Relaxed crystal structures

Mg3TaO5 (I-4m2), relaxed in r2SCAN:
{"group": "I-4m2", "cell": {"a": 3.103, "c": 21.916}, "sites": [["Mg", "2a", 0, 0, 0], ["Mg", "4e", 0, 0, 0.3907], ["Ta", "2c", 0, 0.5, 0.25], ["O", "2d", 0, 0.5, 0.75], ["O", "4f", 0, 0.5, 0.1623], ["O", "4f", 0, 0.5, 0.5546]]}

Mg3TaO5 (C2/m), relaxed in r2SCAN:
{"group": "C2/m", "cell": {"a": 5.339, "b": 14.696, "c": 5.271, "beta": 109.95}, "sites": [["Ta", "4g", 0, 0.093, 0], ["Mg", "4g", 0, 0.3025, 0], ["Mg", "2b", 0, 0.5, 0], ["Mg", "2c", 0, 0, 0.5], ["Mg", "4h", 0, 0.211, 0.5], ["O", "4i", 0.2521, 0, 0.2569], ["O", "8j", 0.2237, 0.2044, 0.2378], ["O", "8j", 0.2304, 0.0982, 0.7754]]}

Mg2TaO4 (Imm2), no spin, relaxed in r2SCAN:
{"group": "Imm2", "cell": {"a": 5.881, "b": 6.218, "c": 8.639}, "sites": [["Ta", "4c", 0.229, 0, 0], ["Mg", "4d", 0, 0.2543, 0.2548], ["Mg", "2a", 0, 0, 0.6209], ["Mg", "2b", 0, 0.5, 0.8672], ["O", "4d", 0.5, 0.2313, 0.9937], ["O", "4d", 0, 0.2574, 0.0117], ["O", "4c", 0.2427, 0.5, 0.2723], ["O", "4c", 0.2333, 0, 0.2291]]}

Mg3TaO5 (Pmma), relaxed in r2SCAN:
{"group": "Pmma", "cell": {"a": 6.182, "b": 5.91, "c": 21.309}, "sites": [["Mg", "2a", 0, 0, 0], ["O", "4k", 0.25, 0.2372, 0.0094], ["Mg", "2f", 0.75, 0.5, 0.0508], ["Ta", "4k", 0.25, 0.2297, 0.102], ["O", "4i", 0.9925, 0, 0.0972], ["O", "4j", 0.0182, 0.5, 0.1048], ["Mg", "2e", 0.75, 0, 0.1547], ["Mg", "4j", 0.0096, 0.5, 0.2022], ["O", "4k", 0.25, 0.2562, 0.1947], ["O", "4k", 0.75, 0.2676, 0.2101], ["Mg", "2e", 0.25, 0, 0.2576], ["Ta", "4k", 0.75, 0.27, 0.301], ["O", "4i", 0.9763, 0, 0.3064], ["O", "4j", 0.0029, 0.5, 0.3032], ["Mg", "4i", 0.024, 0, 0.4014], ["Mg", "4j", 0.0305, 0.5, 0.4005], ["O", "4k", 0.75, 0.2553, 0.3978], ["O", "4k", 0.25, 0.2484, 0.4078], ["Mg", "4k", 0.25, 0.2511, 0.5023], ["O", "2c", 0, 0, 0.5], ["O", "2d", 0, 0.5, 0.5]]}

MgTa2O4 (Pnnm), no spin, relaxed in r2SCAN:
{"group": "Pnnm", "cell": {"a": 10.654, "b": 5.005, "c": 2.911}, "sites": [["Mg", "2a", 0, 0, 0], ["Ta", "4g", 0.2435, 0.6465, 0], ["O", "4g", 0.1318, 0.2992, 0], ["O", "4g", 0.3801, 0.3328, 0]]}

Mg3TaO5 (P3), relaxed in r2SCAN:
{"group": "P3", "cell": {"a": 5.122, "c": 24.53}, "sites": [["Ta", "3d", 0.6676, 0.0052, 0], ["O", "3d", 0.3153, -0.0155, 0.0547], ["Mg", "1a", 0, 0, 0.117], ["Mg", "1b", "1/3", "2/3", 0.1063], ["O", "3d", 0.6433, 0.9884, 0.1556], ["Mg", "1b", "1/3", "2/3", 0.2208], ["Ta", "1c", "2/3", "1/3", 0.1908], ["O", "3d", 0.3761, 0.0463, 0.2504], ["Ta", "1c", "2/3", "1/3", 0.3143], ["Mg", "1a", 0, 0, 0.2872], ["O", "3d", 0.6933, 0.0107, 0.3447], ["Mg", "1a", 0, 0, 0.4085], ["Mg", "1b", "1/3", "2/3", 0.3857], ["O", "3d", 0.3584, 0.995, 0.4423], ["Mg", "1b", "1/3", "2/3", 0.4943], ["Ta", "1c", "2/3", "1/3", 0.4837], ["O", "3d", 0.6464, 0.0159, 0.5385], ["Mg", "3d", 0.328, 0.0014, 0.5901], ["O", "1a", 0, 0, 0.6358], ["O", "1b", "1/3", "2/3", 0.6364], ["O", "1c", "2/3", "1/3", 0.638], ["Mg", "3d", 0.665, 0.0054, 0.6895], ["O", "3d", 0.3301, -0.0027, 0.736], ["Mg", "1a", 0, 0, 0.7833], ["Mg", "1b", "1/3", "2/3", 0.7834], ["Mg", "1c", "2/3", "1/3", 0.8052], ["O", "3d", 0.6666, 0.9727, 0.8377], ["Mg", "1a", 0, 0, 0.8835], ["Mg", "1b", "1/3", "2/3", 0.8836], ["O", "3d", 0.3192, -0.0143, 0.9475]]}

Mg3TaO5 (P1), relaxed in r2SCAN:
{"group": "P1", "cell": {"a": 5.124, "b": 5.125, "c": 24.533, "alpha": 88.01, "beta": 93.99, "gamma": 120.02}, "sites": [["Ta", "1a", 0.667, 0, 0], ["Ta", "1a", -0.0029, 0.661, 0.0034], ["Ta", "1a", 0.3365, 0.3294, 0.0034], ["O", "1a", 0.3379, 0.9841, 0.0572], ["O", "1a", 0.0304, 0.3261, 0.0574], ["O", "1a", 0.6877, 0.6857, 0.0571], ["Mg", "1a", 0.0376, 0.0014, 0.1189], ["Mg", "1a", 0.3704, 0.6687, 0.1086], ["O", "1a", 0.6954, 0.9889, 0.1587], ["O", "1a", 0.0637, 0.6563, 0.1582], ["O", "1a", 0.397, 0.3577, 0.1582], ["Mg", "1a", 0.4075, 0.6687, 0.2232], ["Ta", "1a", 0.7306, 0.335, 0.1932], ["O", "1a", 0.4603, 0.0479, 0.2533], ["O", "1a", 0.038, 0.3325, 0.2533], ["O", "1a", 0.7536, 0.6252, 0.2532], ["Ta", "1a", 0.7719, 0.3353, 0.317], ["Mg", "1a", 0.0961, 0.0019, 0.2897], ["O", "1a", 0.8093, 0.0132, 0.3478], ["O", "1a", 0.1043, 0.6846, 0.3478], ["O", "1a", 0.4331, 0.3083, 0.3479], ["Mg", "1a", 0.1367, 0.0022, 0.4109], ["Mg", "1a", 0.4624, 0.6687, 0.3884], ["O", "1a", 0.5064, 0.9973, 0.4456], ["O", "1a", 0.1531, 0.3653, 0.4456], ["O", "1a", 0.7851, 0.644, 0.4456], ["Mg", "1a", 0.499, 0.669, 0.4975], ["Ta", "1a", 0.8286, 0.3356, 0.4866], ["O", "1a", 0.827, 0.0181, 0.542], ["O", "1a", 0.1647, 0.633, 0.542], ["O", "1a", 0.5497, 0.356, 0.542], ["Mg", "1a", 0.5261, 0.0047, 0.5932], ["Mg", "1a", 0.1954, 0.3285, 0.5932], ["Mg", "1a", 0.8715, 0.6741, 0.5932], ["O", "1a", 0.2137, 0.0025, 0.6395], ["O", "1a", 0.5466, 0.6699, 0.6401], ["O", "1a", 0.8796, 0.335, 0.6417], ["Mg", "1a", 0.8979, 0.003, 0.6927], ["Mg", "1a", 0.2287, 0.6653, 0.6928], ["Mg", "1a", 0.5664, 0.3396, 0.6927], ["O", "1a", 0.5793, 0.0022, 0.7407], ["O", "1a", 0.2473, 0.3353, 0.7395], ["O", "1a", 0.914, 0.6707, 0.7395], ["Mg", "1a", 0.2741, 0.0028, 0.7922], ["Mg", "1a", 0.5975, 0.6795, 0.7923], ["Mg", "1a", 0.9204, 0.3257, 0.7923], ["O", "1a", 0.9661, 0.0029, 0.839], ["O", "1a", 0.26, 0.6497, 0.8389], ["O", "1a", 0.6132, 0.3558, 0.839], ["Mg", "1a", 0.2942, 0.3365, 0.8825], ["Mg", "1a", 0.9614, 0.6701, 0.8825], ["O", "1a", 0.3007, -0.0049, 0.9498], ["O", "1a", 0.649, 0.6506, 0.9496], ["O", "1a", 0.9982, 0.3442, 0.9498]]}

Mg3TaO5 (Cm), relaxed in r2SCAN:
{"group": "Cm", "cell": {"a": 10.382, "b": 5.936, "c": 25.221, "beta": 90.15}, "sites": [["Ta", "2a", 0.3311, 0, -0.0057], ["Ta", "2a", 0.833, 0, 0], ["Ta", "4b", 0.5801, 0.2526, -0.0001], ["O", "2a", 0.6647, 0, 0.0524], ["O", "2a", 0.1731, 0, 0.0495], ["O", "4b", 0.9106, 0.2626, 0.0494], ["Mg", "2a", 0.4917, 0, 0.1108], ["Mg", "4b", 0.2485, 0.2431, 0.111], ["O", "2a", 0.3307, 0, 0.1466], ["O", "2a", 0.8155, 0, 0.153], ["O", "4b", 0.0871, 0.2704, 0.1526], ["Mg", "2a", -0.004, 0, 0.1842], ["Ta", "2a", 0.6628, 0, 0.2056], ["Mg", "2a", 0.3312, 0, 0.2242], ["O", "2a", -0.004, 0, 0.2612], ["O", "2a", 0.5107, 0, 0.2494], ["O", "4b", 0.2399, 0.269, 0.2494], ["Mg", "2a", 0.8301, 0, 0.3016], ["Mg", "4b", 0.581, 0.2513, 0.3029], ["O", "2a", 0.6657, 0, 0.344], ["O", "2a", 0.1471, 0, 0.3559], ["O", "4b", 0.4202, 0.2667, 0.3556], ["Mg", "2a", 0.3256, 0, 0.3798], ["Ta", "2a", -0.0098, 0, 0.3996], ["Mg", "2a", 0.6682, 0, 0.4208], ["O", "2a", 0.3229, 0, 0.458], ["O", "2a", 0.8488, 0, 0.4515], ["O", "4b", 0.5794, 0.2753, 0.4525], ["Ta", "2a", 0.1697, 0, 0.504], ["Mg", "4b", 0.9181, 0.2545, 0.5034], ["O", "2a", 0.008, 0, 0.5448], ["O", "2a", 0.4837, 0, 0.5492], ["O", "4b", 0.7478, 0.2666, 0.5462], ["Mg", "2a", 0.6572, 0, 0.5738], ["Mg", "2a", 0.337, 0, 0.6002], ["Mg", "2a", 0.0158, 0, 0.626], ["O", "2a", 0.6659, 0, 0.6541], ["O", "2a", 0.1904, 0, 0.6509], ["O", "4b", 0.9246, 0.2709, 0.6534], ["Ta", "2a", 0.5113, 0, 0.6949], ["Mg", "4b", 0.2576, 0.2517, 0.6957], ["O", "2a", 0.3415, 0, 0.7457], ["O", "2a", 0.8267, 0, 0.7487], ["O", "4b", 0.0835, 0.2675, 0.7463], ["Mg", "2a", 0.6698, 0, 0.7943], ["Mg", "2a", 0.1695, 0, 0.7932], ["Mg", "4b", 0.9131, 0.2489, 0.7945], ["O", "2a", -0.0004, 0, 0.8442], ["O", "2a", 0.5076, 0, 0.8415], ["O", "4b", 0.2456, 0.2577, 0.8418], ["Mg", "2a", 0.8309, 0, 0.8842], ["Mg", "4b", 0.5842, 0.247, 0.8838], ["O", "2a", 0.6645, 0, 0.9456], ["O", "2a", 0.1553, 0, 0.9468], ["O", "4b", 0.4185, 0.2633, 0.9469]]}

Mg3TaO5 (P21/m), relaxed in r2SCAN:
{"group": "P2_1/m", "cell": {"a": 5.792, "b": 12.741, "c": 5.221, "beta": 106.17}, "sites": [["Ta", "4f", 0.2322, 0.0003, 0.0001], ["Mg", "4f", 0.3843, 0.1193, 0.5328], ["Mg", "4f", 0.8789, 0.1216, 0.524], ["Mg", "2e", 0.5101, 0.25, 0.0567], ["Mg", "2e", 0.0155, 0.25, 0.056], ["O", "2e", 0.3325, 0.25, 0.331], ["O", "2e", 0.8288, 0.25, 0.3206], ["O", "4f", 0.4314, 0.5436, 0.7273], ["O", "4f", 0.9262, 0.5487, 0.7042], ["O", "4f", 0.2909, 0.639, 0.1756], ["O", "4f", 0.7953, 0.6403, 0.1694]]}

MgTa2O4 (Pm), no spin, relaxed in r2SCAN:
{"group": "Pm", "cell": {"a": 5.184, "b": 2.88, "c": 6.176, "beta": 115.32}, "sites": [["Ta", "1a", 0.035, 0, 0], ["Ta", "1b", 0.4723, 0.5, 0.0064], ["Mg", "1b", 0.067, 0.5, 0.4714], ["O", "1a", 0.2064, 0, 0.7235], ["O", "1a", 0.7956, 0, 0.2274], ["O", "1b", 0.7291, 0.5, 0.8226], ["O", "1b", 0.2648, 0.5, 0.2592]]}

Mg3TaO5 (P2/c), relaxed in r2SCAN:
{"group": "P2/c", "cell": {"a": 5.078, "b": 15.18, "c": 5.072, "beta": 105.1}, "sites": [["Mg", "2e", 0, 0.0501, 0.25], ["Mg", "2e", 0, 0.2537, 0.25], ["Mg", "2e", 0, 0.4411, 0.25], ["Mg", "2e", 0, 0.8524, 0.25], ["Mg", "2f", 0.5, 0.1476, 0.25], ["Mg", "2f", 0.5, 0.9502, 0.25], ["Ta", "2f", 0.5, 0.5663, 0.25], ["Ta", "2f", 0.5, 0.7384, 0.25], ["O", "4g", 0.2401, 0.3473, 0.4907], ["O", "4g", 0.2471, 0.1512, 0.4971], ["O", "4g", 0.2501, 0.0471, 0.9999], ["O", "4g", 0.259, 0.4673, 0.9833], ["O", "4g", 0.2628, 0.2349, 0.9874]]}

Mg3HfO5 (C2/m), no spin, relaxed in r2SCAN:
{"group": "C2/m", "cell": {"a": 5.391, "b": 15.146, "c": 5.31, "beta": 112.09}, "sites": [["Hf", "4g", 0, 0.1045, 0], ["Mg", "4g", 0, 0.3055, 0], ["Mg", "2b", 0, 0.5, 0], ["Mg", "2c", 0, 0, 0.5], ["Mg", "4h", 0, 0.2071, 0.5], ["O", "4i", 0.2214, 0, 0.226], ["O", "8j", 0.2274, 0.2076, 0.2398], ["O", "8j", 0.234, 0.0996, 0.7695]]}

Mg3HfO5 (P2/c), no spin, relaxed in r2SCAN:
{"group": "P2/c", "cell": {"a": 5.09, "b": 15.768, "c": 5.105, "beta": 106.16}, "sites": [["Mg", "2e", 0, 0.0487, 0.25], ["Mg", "2e", 0, 0.2506, 0.25], ["Mg", "2e", 0, 0.4381, 0.25], ["Mg", "2e", 0, 0.8573, 0.25], ["Mg", "2f", 0.5, 0.1433, 0.25], ["Mg", "2f", 0.5, 0.954, 0.25], ["Hf", "2f", 0.5, 0.5591, 0.25], ["Hf", "2f", 0.5, 0.7519, 0.25], ["O", "4g", 0.2631, 0.3426, 0.5121], ["O", "4g", 0.2544, 0.146, 0.5044], ["O", "4g", 0.2495, 0.0449, 1.0006], ["O", "4g", 0.2516, 0.4719, 0.9952], ["O", "4g", 0.2522, 0.226, 0.9972]]}
